Relaxed crystal structures

CrNiPt2 (P4/mmm), relaxed in r2SCAN:
{"group": "P4/mmm", "cell": {"a": 3.845, "c": 3.696}, "sites": [["Cr", "1a", 0, 0, 0], ["Ni", "1c", 0.5, 0.5, 0], ["Pt", "2e", 0, 0.5, 0.5]]}

ScNiPt2 (P4/mmm), relaxed in r2SCAN:
{"group": "P4/mmm", "cell": {"a": 3.937, "c": 3.805}, "sites": [["Sc", "1a", 0, 0, 0], ["Ni", "1c", 0.5, 0.5, 0], ["Pt", "2e", 0, 0.5, 0.5]]}
